Relaxed structures: Pm-3m SrMg(100) on Fm-3m Ni(111)

3 cells of SrMg(100) on 10 of Ni(111), with [010] along [1-21]; the film is strained by +1.7% and −2.2% in the plane and +0.1% along its normal. The learned potential PET-MAD placed the film on the substrate, for up to three pairs of terminations. DFT then relaxed up to 6 Å on each side of the interface, with the rest of the substrate held and the rest of the film rigid, and the same atoms of each slab alone.

The interface (9 Mg, 60 Ni and 9 Sr atoms), relaxed in r2SCAN+rVV10:
78
Lattice="0 4.2486 0 -12.2647 0 0 0 0 35.84" pbc="T T F"
Ni -11.038 0.708 7.033
Ni -8.585 0.708 7.033
Ni -6.132 0.708 7.033
Ni -3.679 0.708 7.033
Ni -1.226 0.708 7.033
Ni -9.812 2.832 7.033
Ni -7.359 2.832 7.033
Ni -4.906 2.832 7.033
Ni -2.453 2.832 7.033
Ni 0 2.832 7.033
Ni -9.812 1.416 9.036
Ni -7.359 1.416 9.036
Ni -4.906 1.416 9.036
Ni -2.453 1.416 9.036
Ni 0 1.416 9.036
Ni -11.038 3.541 9.036
Ni -8.585 3.541 9.036
Ni -6.132 3.541 9.036
Ni -3.679 3.541 9.036
Ni -1.226 3.541 9.036
Ni -9.812 0 11.039
Ni -7.359 0 11.039
Ni -4.906 0 11.039
Ni -2.453 0 11.039
Ni 0 0 11.039
Ni -11.038 2.124 11.039
Ni -8.585 2.124 11.039
Ni -6.132 2.124 11.039
Ni -3.679 2.124 11.039
Ni -1.226 2.124 11.039
Ni -11.038 0.705 13.047
Ni -8.587 0.709 13.035
Ni -6.132 0.704 13.041
Ni -3.68 0.704 13.041
Ni -1.225 0.709 13.035
Ni -12.262 2.83 13.036
Ni -9.815 2.83 13.036
Ni -7.357 2.833 13.032
Ni -4.906 2.827 13.043
Ni -2.456 2.832 13.033
Ni -9.811 1.414 15.045
Ni -7.363 1.422 15.026
Ni -4.906 1.406 15.037
Ni -2.449 1.421 15.028
Ni -0.002 1.415 15.044
Ni -11.039 3.529 15.049
Ni -8.593 3.537 15.012
Ni -6.132 3.528 15.044
Ni -3.681 3.528 15.045
Ni -1.221 3.537 15.012
Ni -7.408 0.015 16.972
Ni -2.407 0.013 16.976
Ni -0.029 0.001 17.021
Ni -8.583 2.148 17.035
Ni -6.135 2.058 17.037
Ni -3.678 2.057 17.038
Ni -1.229 2.148 17.037
Ni -9.786 4.248 17.024
Ni -4.909 4.224 17.038
Ni -11.039 2.061 17.052
Mg -11.053 3.511 19.042
Mg -6.407 3.508 19.043
Mg -3.428 3.51 19.044
Sr -8.805 1.365 19.945
Sr -1.035 1.366 19.954
Sr -4.922 1.377 21.113
Mg -11.048 3.486 22.209
Mg -7.309 3.491 22.432
Mg -2.541 3.492 22.438
Sr -9.009 1.361 24.674
Sr -4.921 1.361 24.674
Sr -0.832 1.361 24.674
Mg -11.056 3.481 26.752
Mg -6.968 3.481 26.752
Mg -2.88 3.481 26.752
Sr -9.014 1.359 28.831
Sr -4.925 1.359 28.831
Sr -0.837 1.359 28.831

The strained slab of Pm-3m SrMg(100) alone (9 Mg and 9 Sr atoms), relaxed in r2SCAN+rVV10:
18
Lattice="0 4.2486 0 -12.2647 0 0 0 0 24" pbc="T T F"
Mg -10.45 3.484 6.722
Mg -3.567 3.484 6.687
Mg -6.926 3.484 6.836
Sr -0.857 1.359 8.581
Sr -8.942 1.359 9.013
Sr -4.963 1.359 9.042
Mg -11.151 3.483 10.886
Mg -2.774 3.483 10.924
Mg -6.968 3.483 11.087
Sr -9.008 1.359 13.063
Sr -4.92 1.359 13.063
Sr -0.832 1.359 13.063
Mg -11.056 3.478 15.141
Mg -6.968 3.478 15.141
Mg -2.88 3.478 15.141
Sr -9.013 1.356 17.22
Sr -4.925 1.356 17.22
Sr -0.837 1.356 17.22

The interface (9 Mg, 60 Ni and 9 Sr atoms), relaxed in r2SCAN+rVV10:
78
Lattice="0 4.2486 0 -12.2647 0 0 0 0 38.4" pbc="T T F"
Ni -11.038 0.708 7.691
Ni -8.585 0.708 7.691
Ni -6.132 0.708 7.691
Ni -3.679 0.708 7.691
Ni -1.226 0.708 7.691
Ni -9.812 2.832 7.691
Ni -7.359 2.832 7.691
Ni -4.906 2.832 7.691
Ni -2.453 2.832 7.691
Ni 0 2.832 7.691
Ni -9.812 1.416 9.694
Ni -7.359 1.416 9.694
Ni -4.906 1.416 9.694
Ni -2.453 1.416 9.694
Ni 0 1.416 9.694
Ni -11.038 3.541 9.694
Ni -8.585 3.541 9.694
Ni -6.132 3.541 9.694
Ni -3.679 3.541 9.694
Ni -1.226 3.541 9.694
Ni -9.812 0 11.697
Ni -7.359 0 11.697
Ni -4.906 0 11.697
Ni -2.453 0 11.697
Ni 0 0 11.697
Ni -11.038 2.124 11.697
Ni -8.585 2.124 11.697
Ni -6.132 2.124 11.697
Ni -3.679 2.124 11.697
Ni -1.226 2.124 11.697
Ni -11.038 0.71 13.704
Ni -8.585 0.709 13.707
Ni -6.132 0.71 13.703
Ni -3.679 0.709 13.706
Ni -1.226 0.71 13.705
Ni -9.809 2.828 13.693
Ni -7.362 2.83 13.693
Ni -4.903 2.83 13.692
Ni -2.454 2.828 13.692
Ni 0 2.831 13.691
Ni -12.263 1.44 15.715
Ni -9.812 1.416 15.726
Ni -7.357 1.427 15.72
Ni -4.905 1.433 15.717
Ni -2.451 1.412 15.728
Ni -11.027 3.523 15.673
Ni -8.589 3.537 15.694
Ni -6.134 3.519 15.668
Ni -3.669 3.534 15.688
Ni -1.237 3.527 15.677
Ni -12.26 4.233 17.57
Ni -7.338 4.236 17.628
Ni -4.918 4.234 17.599
Ni -8.585 2.115 17.731
Ni -3.675 2.116 17.736
Ni -9.829 4.238 17.681
Ni -2.441 4.238 17.7
Ni -11.036 2.119 17.77
Ni -6.13 2.12 17.783
Ni -1.227 2.118 17.758
Sr -0.143 0.037 20.248
Sr -8.327 0.019 20.259
Sr -4.222 0.037 20.253
Mg -10.356 2.151 22.533
Mg -6.275 2.151 22.527
Mg -2.185 2.154 22.525
Sr -8.313 0.026 24.512
Sr -4.228 0.026 24.507
Sr -0.139 0.027 24.509
Mg -10.358 2.151 26.557
Mg -6.27 2.151 26.557
Mg -2.182 2.151 26.557
Sr -8.318 0.022 28.655
Sr -4.23 0.022 28.655
Sr -0.141 0.022 28.655
Mg -10.362 2.146 30.707
Mg -6.274 2.146 30.707
Mg -2.186 2.146 30.707

The strained slab of Pm-3m SrMg(100) alone (9 Mg and 9 Sr atoms), relaxed in r2SCAN+rVV10:
18
Lattice="0 4.2486 0 -12.2647 0 0 0 0 24" pbc="T T F"
Sr -8.318 0.026 6.826
Sr -4.232 0.037 6.823
Sr -0.143 0.03 6.83
Mg -10.359 2.151 8.892
Mg -6.272 2.154 8.887
Mg -2.189 2.154 8.89
Sr -8.317 0.028 10.959
Sr -4.228 0.028 10.959
Sr -0.143 0.028 10.958
Mg -10.361 2.151 13.027
Mg -6.273 2.151 13.027
Mg -2.184 2.151 13.027
Sr -8.321 0.023 15.124
Sr -4.232 0.023 15.124
Sr -0.144 0.023 15.124
Mg -10.365 2.146 17.177
Mg -6.277 2.146 17.177
Mg -2.189 2.146 17.177
